Relaxed structures from a DFT study of an O vacancy near the interface of amorphous Al2O3 on amorphous InGa3Zn2O8

They can include metastable forms and reference structures, such as a clean host or a free molecule. Learned potentials proposed many of the starting structures, and made any amorphous part.

A reaction's end (Al52Ga30H2In10O157Zn20), relaxed in HSE06:
271
Lattice="11 0 0 0 11 0 0 0 25.3497" pbc="T T T"
Ga 8.371 3.958 0.228
O 7.866 9.367 0.219
O 0.274 9.907 0.274
In 2.531 3.904 0.39
Zn 7.529 0.31 0.701
Zn 3.583 0.694 0.666
O 5.614 7.192 0.706
Ga 5.538 5.242 0.947
Ga 9.579 9.091 0.927
Ga 3.432 7.338 0.98
O 3.681 5.472 1.111
O 8.939 5.512 1.147
O 5.782 3.191 1.196
In 10.97 6.199 1.233
O 1.507 7.723 1.173
O 8.977 2.878 1.602
O 0.328 1.006 1.729
O 2.961 2.318 1.666
Zn 10.927 2.895 1.652
O 3.271 10.137 1.739
Zn 1.43 9.702 1.887
O 8.969 10.551 2.14
O 6.271 0.366 2.189
O 0.727 4.501 2.346
O 9.87 7.809 2.328
Ga 6.034 2.108 2.62
O 3.922 7.831 2.741
O 5.976 5.521 2.784
Zn 8.298 6.419 2.784
Ga 10.274 0.406 3.128
O 7.239 8.013 3.099
Zn 8.68 3.669 3.297
Ga 5.603 7.301 3.304
Ga 3.841 9.904 3.45
Ga 2.816 2.046 3.452
In 7.275 10.02 3.468
O 0.361 9.86 3.586
O 7.265 2.449 3.948
O 4.642 2.556 3.863
Zn 4.766 4.592 3.916
O 0.94 6.756 3.9
Ga 10.7 8.104 3.963
O 2.856 0.383 4.126
Ga 1.252 4.845 4.08
O 9.982 1.851 4.283
O 8.666 5.241 4.321
Zn 2.798 7.163 4.294
O 5.408 9.787 4.383
O 1.751 2.98 4.575
O 3.091 5.235 4.668
O 2.95 8.947 5.004
O 8.597 10.688 4.956
O 5.118 7.245 5.128
Zn 1.589 10.363 5.105
Ga 8.28 1.527 5.229
Ga 5.448 2.463 5.58
O 5.87 4.271 5.634
O 10.015 8.05 5.637
O 0.507 4.716 5.819
Zn 10.673 2.933 5.868
Ga 4.611 8.88 5.958
O 6.624 1.186 6.159
In 7.768 4.983 6.228
Zn 4.765 5.903 6.404
O 8.742 2.861 6.511
In 2.412 3.881 6.527
Zn 10.723 6.352 6.583
In 9.066 9.579 6.703
O 0.576 10.339 6.69
O 4.011 2.458 6.752
O 4.524 10.466 6.987
O 7.05 9.183 7.212
Ga 6.289 10.835 7.429
O 0.915 2.499 7.463
O 9.162 5.743 7.463
O 1.293 7.1 7.464
O 6.272 6.052 7.639
Zn 1.497 0.643 7.746
O 3.596 5.121 7.732
O 4.195 8.063 7.757
Ga 0.837 8.794 7.763
O 8.784 0.257 8.098
Ga 4.409 1.93 8.465
In 7.998 2.22 8.493
O 10.102 8.922 8.485
O 6.086 1.185 8.743
Zn 2.829 6.738 8.704
Ga 3.841 9.794 8.651
In 6.151 7.844 8.772
O 3.113 0.742 8.879
Ga 5.388 4.859 8.908
O 2.026 9.517 8.912
O 7.082 4.018 8.97
Ga 0.305 2.738 9.236
Zn 8.785 5.125 9.229
O 9.588 3.224 9.579
O 4.409 3.33 9.642
O 5.461 9.719 9.61
O 0.199 0.88 9.719
Ga 9.553 10.932 9.792
O 1.529 3.962 9.854
Ga 9.529 7.935 9.916
O 4.833 6.321 9.956
O 7.789 7.393 9.951
Zn 1.879 0.039 10.348
O 10.091 6.253 10.308
Zn 6.25 0.246 10.648
O 8.2 1.006 10.593
O 2.055 6.93 10.627
Ga 3.01 3.36 10.839
O 9.805 9.485 11.025
In 0.706 5.392 11.213
H 5.778 3.953 11.335
H 6.466 4.225 11.427
O 2.921 9.812 11.355
O 2.356 1.752 11.495
In 9.049 2.591 11.738
Zn 7.843 6.432 11.688
Ga 4.397 6.352 11.757
Ga 2.17 8.279 11.899
O 3.398 4.727 12.035
O 5.252 0.988 12.1
O 10.992 3.424 12.114
O 8.416 4.665 12.133
O 6.058 6.88 12.407
Zn 3.584 0.199 12.528
Ga 0.972 1.601 12.783
Ga 9.858 9.075 12.882
O 10.143 1.142 13.031
O 3.491 7.479 12.964
O 8.502 7.837 12.994
O 0.616 8.284 13.016
O 0.614 5.618 13.302
Ga 5.719 2.269 13.367
O 7.57 2.575 13.409
O 1.844 0.077 13.506
Ga 6.725 8.23 13.517
Zn 4.097 3.977 13.717
O 6.633 10.008 13.718
Al 8.121 4.221 13.792
Al 0.224 4.021 13.872
O 1.436 2.77 14.084
Al 0.71 7.028 14.298
O 9.819 9.927 14.524
O 9.635 3.905 14.633
Ga 9.681 0.783 14.802
O 7.529 5.57 14.774
Al 3.76 7.481 14.787
O 4.234 5.66 14.955
O 5.543 1.402 15.132
O 5.799 7.591 15.079
O 3.404 9.303 15.052
Al 2.044 10.48 15.124
Al 6.518 10.914 15.183
O 2.126 6.787 15.261
O 10.369 7.22 15.396
Al 5.89 5.785 15.61
O 3.279 3.448 15.659
O 8.118 0.444 15.836
Al 8.763 6.505 15.799
Al 1.608 2.52 15.869
O 0.851 4.288 15.913
Al 2.58 5.131 15.883
O 10.679 1.856 16.032
Al 10.056 8.92 16.04
O 2.395 0.933 16.059
O 8.329 8.225 16.114
O 0.775 9.635 16.071
Al 4.817 2.689 16.173
Al 9.94 3.558 16.43
O 5.903 4.109 16.414
O 5.821 9.837 16.416
Al 6.643 8.249 16.698
Al 4.156 9.382 16.669
O 9.072 5.157 16.924
O 8.221 2.859 16.989
O 4.132 7.662 16.984
O 6.798 6.372 17.124
Al 7.409 4.392 17.34
Al 8.062 1.197 17.462
O 2.669 5.332 17.625
O 4.435 1.96 17.695
O 3.04 10.188 17.66
O 1.683 2.567 17.799
Al 1.3 9.624 17.783
Al 2.825 1.022 17.93
O 10.292 9.099 18.08
O 10.456 3.477 18.226
Al 2.985 6.997 18.151
O 6.651 0.596 18.321
O 1.516 7.959 18.253
O 9.479 0.787 18.448
Al 1.302 4.342 18.352
O 6.911 8.536 18.433
Al 0.052 1.789 18.487
O 1.031 0.204 18.573
O 0.223 5.736 18.596
Al 7.345 6.837 18.9
Al 9.565 5.067 18.954
O 9.093 6.873 19.049
Al 10.863 7.436 18.954
O 7.604 4.788 19.058
Al 5.263 1.549 19.226
Al 9.568 10.234 19.327
Al 6.486 10.06 19.382
O 3.526 0.925 19.683
O 4.841 9.356 19.675
O 3.582 6.803 19.78
O 6.081 2.918 20.134
O 1.983 4.254 20.076
O 6.074 6.445 20.076
O 0.582 1.895 20.224
O 8.076 10.039 20.206
Al 1.089 0.156 20.465
Al 6.252 4.707 20.519
O 5.863 0.47 20.624
Al 5.022 7.832 20.648
O 2.196 9.739 20.582
O 9.868 4.721 20.678
O 0.278 7.505 20.675
Al 3.872 10.452 20.681
Al 3.044 5.501 20.819
O 10.546 10.326 20.756
Al 1.395 3.031 21.236
O 4.47 4.602 21.383
Al 6.685 1.831 21.485
Al 0.138 5.835 21.529
Al 1.822 8.153 21.532
O 6.36 8.576 21.623
O 1.896 6.258 21.916
O 3.688 8.215 21.881
Al 7.712 9.572 21.883
O 8.355 2.355 21.985
O 7.28 4.887 22.03
O 2.775 2.454 22.247
Al 8.967 4.226 22.153
O 1.107 0.407 22.258
O 0.496 3.981 22.385
O 4.015 10.94 22.474
Al 4.229 3.385 22.648
Al 10.725 10.184 22.579
O 9.201 9.063 22.709
O 7.211 0.098 22.848
O 5.718 2.452 22.841
O 9.884 6.045 22.77
Al 2.576 0.828 23.032
O 0.911 8.836 23.032
Al 6.656 5.779 23.438
O 5.088 6.41 23.416
Al 8.531 1.358 23.466
Al 9.335 7.484 23.543
Al 4.298 7.93 23.481
Al 5.476 10.819 23.514
O 10.04 0.483 23.86
O 9.323 3.795 23.949
O 7.664 7.119 24.029
Al 0.089 3.98 24.062
O 5.465 9.16 24.141
O 4.115 3.488 24.406
O 2.964 8.035 24.632
O 2.15 0.563 24.683
Al 5.772 2.596 24.766
O 6.696 4.596 24.827
Al 1.129 8.404 24.777
O 5.172 0.87 24.895
O 7.587 1.907 24.864
O 0.97 5.16 25.008
O 10.345 7.717 24.985
O 0.563 2.605 25.062
Al 6.656 8.198 25.052
Al 0.441 0.763 25.215

A reaction's end (Al52Ga30H2In10O157Zn20), relaxed in HSE06:
271
Lattice="11 0 0 0 11 0 0 0 25.3497" pbc="T T T"
Ga 8.376 3.948 0.225
O 7.865 9.365 0.221
O 0.277 9.904 0.278
In 2.539 3.897 0.396
Zn 7.528 0.309 0.702
Zn 3.597 0.679 0.67
O 5.615 7.192 0.71
Ga 5.543 5.241 0.949
Ga 9.581 9.088 0.923
Ga 3.441 7.333 0.982
O 3.686 5.466 1.118
O 5.79 3.189 1.197
O 8.948 5.499 1.151
In 10.978 6.195 1.236
O 1.513 7.719 1.176
O 8.986 2.865 1.596
O 0.338 0.998 1.737
O 2.969 2.304 1.666
Zn 10.933 2.886 1.651
O 3.276 10.121 1.741
Zn 1.432 9.693 1.89
O 8.97 10.547 2.139
O 6.27 0.36 2.195
O 0.735 4.488 2.341
O 9.868 7.805 2.322
Ga 6.036 2.107 2.619
O 5.978 5.515 2.789
Zn 8.299 6.414 2.773
O 3.924 7.813 2.751
Ga 10.274 0.395 3.13
O 7.242 8 3.107
Zn 8.685 3.669 3.28
Ga 5.606 7.291 3.325
Ga 2.815 2.027 3.449
Ga 3.841 9.881 3.451
In 7.274 10.008 3.465
O 0.359 9.847 3.586
O 7.272 2.458 3.938
O 4.638 2.552 3.857
Zn 4.758 4.592 3.916
O 0.926 6.737 3.889
Ga 10.692 8.091 3.962
O 2.865 0.365 4.131
Ga 1.243 4.825 4.078
O 9.979 1.839 4.286
O 8.677 5.236 4.311
Zn 2.782 7.14 4.285
O 5.408 9.737 4.379
O 1.747 2.96 4.57
O 3.079 5.218 4.67
O 8.595 10.678 4.949
O 2.941 8.92 5.002
Zn 1.589 10.347 5.102
Ga 8.272 1.517 5.216
O 5.124 7.2 5.15
Ga 5.436 2.456 5.571
O 5.868 4.258 5.634
O 10.001 8.026 5.632
O 0.489 4.693 5.813
Zn 10.665 2.906 5.863
Ga 4.597 8.833 5.955
O 6.6 1.153 6.1
In 7.773 4.963 6.202
Zn 4.758 5.866 6.442
O 8.715 2.846 6.514
In 2.402 3.864 6.522
Zn 10.7 6.326 6.582
In 9.069 9.57 6.697
O 0.551 10.315 6.671
O 4.01 2.444 6.751
O 4.507 10.426 6.969
O 7.05 9.164 7.203
O 0.916 2.466 7.438
O 1.279 7.075 7.445
Ga 6.275 10.812 7.364
O 9.144 5.706 7.471
Zn 1.496 0.603 7.738
O 6.272 5.986 7.676
Ga 0.817 8.766 7.743
O 3.566 5.091 7.751
O 4.186 8.016 7.758
O 8.805 0.254 8.081
Ga 4.418 1.909 8.458
In 8.003 2.211 8.51
O 10.089 8.887 8.475
Ga 3.831 9.759 8.633
O 6.096 1.15 8.695
Zn 2.791 6.695 8.701
In 6.146 7.81 8.766
O 3.12 0.727 8.875
O 2.011 9.525 8.862
Ga 5.425 4.829 8.978
O 7.093 3.982 9.122
Ga 0.31 2.728 9.2
Zn 8.76 5.124 9.255
O 9.606 3.214 9.573
O 5.44 9.664 9.594
O 0.209 0.877 9.699
O 4.454 3.293 9.661
O 1.517 3.963 9.82
Ga 9.566 10.93 9.774
Ga 9.514 7.929 9.928
O 4.846 6.282 10.005
O 7.775 7.386 9.957
Zn 1.866 0.03 10.329
O 10.06 6.242 10.335
Zn 6.303 0.16 10.55
O 8.206 0.996 10.573
O 1.991 6.92 10.601
Ga 3.003 3.363 10.774
O 9.832 9.495 11.003
In 0.682 5.379 11.229
O 2.855 9.775 11.332
O 2.375 1.762 11.475
In 9.058 2.629 11.717
Zn 7.825 6.408 11.709
Ga 4.414 6.336 11.806
Ga 2.122 8.241 11.894
O 5.274 0.775 12.029
O 3.361 4.722 11.99
O 0.002 3.465 12.127
O 8.319 4.613 12.116
Zn 3.562 0.119 12.498
O 6.057 6.895 12.45
Ga 0.996 1.646 12.76
O 8.482 7.905 12.924
Ga 9.857 9.11 12.868
O 10.186 1.182 13
O 3.46 7.477 12.952
O 0.595 8.303 13.041
H 4.62 2.88 13.102
Ga 5.892 1.914 13.3
O 0.578 5.653 13.336
O 7.616 2.454 13.368
O 1.863 0.129 13.512
Ga 6.749 8.261 13.553
Zn 3.455 3.881 13.728
Al 7.948 4.228 13.794
H 6.133 4.425 13.814
O 6.639 10.042 13.795
Al 0.168 4.057 13.912
O 1.536 2.869 14.027
Al 0.659 7.061 14.349
O 9.8 9.987 14.495
O 9.555 3.832 14.605
Ga 9.666 0.843 14.764
O 7.724 5.716 14.788
Al 3.739 7.478 14.783
O 4.116 5.642 14.869
O 5.769 7.514 15.046
O 5.569 1.433 15.117
Al 5.916 5.596 15.105
O 3.388 9.312 15.051
Al 2.037 10.505 15.129
O 2.088 6.85 15.306
Al 6.546 10.899 15.287
O 10.344 7.295 15.469
O 3.297 3.452 15.68
O 0.851 4.312 15.846
O 8.139 0.494 15.87
Al 1.592 2.543 15.876
Al 2.567 5.189 15.9
O 2.4 0.967 16.049
O 10.705 1.896 15.981
Al 8.733 6.597 15.96
Al 10.014 9 16.032
O 8.284 8.349 16.124
O 0.744 9.703 16.071
Al 4.858 2.737 16.193
O 5.919 4.172 16.338
Al 9.893 3.57 16.419
O 5.794 9.807 16.44
Al 6.578 8.171 16.713
Al 4.128 9.381 16.675
O 8.187 2.92 17.004
O 9.143 5.171 16.967
O 4.148 7.672 17.004
O 6.974 6.397 17.146
Al 7.394 4.517 17.312
Al 8.071 1.259 17.492
O 2.659 5.343 17.636
O 3.018 10.213 17.649
O 4.459 1.983 17.69
O 1.696 2.592 17.797
Al 1.271 9.649 17.783
Al 2.833 1.043 17.925
O 10.306 9.139 18.102
O 10.477 3.485 18.216
Al 2.99 7.012 18.16
O 6.655 0.612 18.312
O 1.522 7.984 18.251
Al 1.313 4.352 18.396
O 6.885 8.539 18.448
O 9.488 0.831 18.465
Al 0.066 1.814 18.517
O 1.036 0.233 18.585
O 0.251 5.747 18.644
Al 9.575 5.076 18.943
Al 7.374 6.864 18.921
Al 10.879 7.457 18.965
O 7.613 4.801 19.069
O 9.123 6.898 19.061
Al 5.276 1.566 19.229
Al 9.573 10.267 19.336
Al 6.485 10.065 19.371
O 3.54 0.947 19.672
O 4.834 9.374 19.677
O 3.59 6.811 19.784
O 6.09 2.929 20.14
O 2.014 4.253 20.096
O 6.088 6.461 20.088
O 0.599 1.916 20.242
O 8.077 10.057 20.2
Al 1.094 0.173 20.479
Al 6.281 4.72 20.511
O 5.869 0.483 20.622
Al 5.03 7.847 20.644
O 2.205 9.762 20.595
O 9.879 4.727 20.674
O 0.289 7.535 20.687
Al 3.881 10.479 20.68
Al 3.063 5.514 20.833
O 10.545 10.355 20.769
Al 1.414 3.042 21.259
O 4.486 4.613 21.395
Al 6.694 1.841 21.487
Al 0.141 5.853 21.519
Al 1.832 8.168 21.539
O 6.361 8.597 21.626
O 1.898 6.266 21.916
O 3.693 8.214 21.885
Al 7.719 9.584 21.878
O 8.366 2.359 21.986
O 7.295 4.891 22.035
Al 8.984 4.235 22.152
O 1.113 0.422 22.272
O 2.79 2.458 22.263
O 0.5 3.988 22.393
O 4.024 10.949 22.476
Al 10.73 10.193 22.587
Al 4.244 3.394 22.655
O 9.205 9.07 22.709
O 7.22 0.104 22.849
O 5.729 2.456 22.847
O 9.887 6.052 22.763
Al 2.586 0.831 23.043
O 0.92 8.849 23.039
Al 6.664 5.779 23.44
O 5.098 6.414 23.428
Al 8.54 1.363 23.468
Al 9.338 7.489 23.541
Al 4.303 7.93 23.484
Al 5.486 10.819 23.513
O 10.045 0.485 23.869
O 9.334 3.797 23.951
O 7.671 7.121 24.032
Al 0.098 3.978 24.068
O 5.467 9.162 24.145
O 4.125 3.49 24.413
O 2.968 8.031 24.635
O 2.16 0.555 24.692
Al 5.779 2.596 24.768
O 6.703 4.597 24.83
Al 1.135 8.402 24.78
O 5.184 0.867 24.899
O 7.594 1.91 24.867
O 0.98 5.157 25.014
O 10.35 7.715 24.983
O 0.574 2.6 25.065
Al 6.656 8.195 25.052
Al 0.45 0.758 25.22
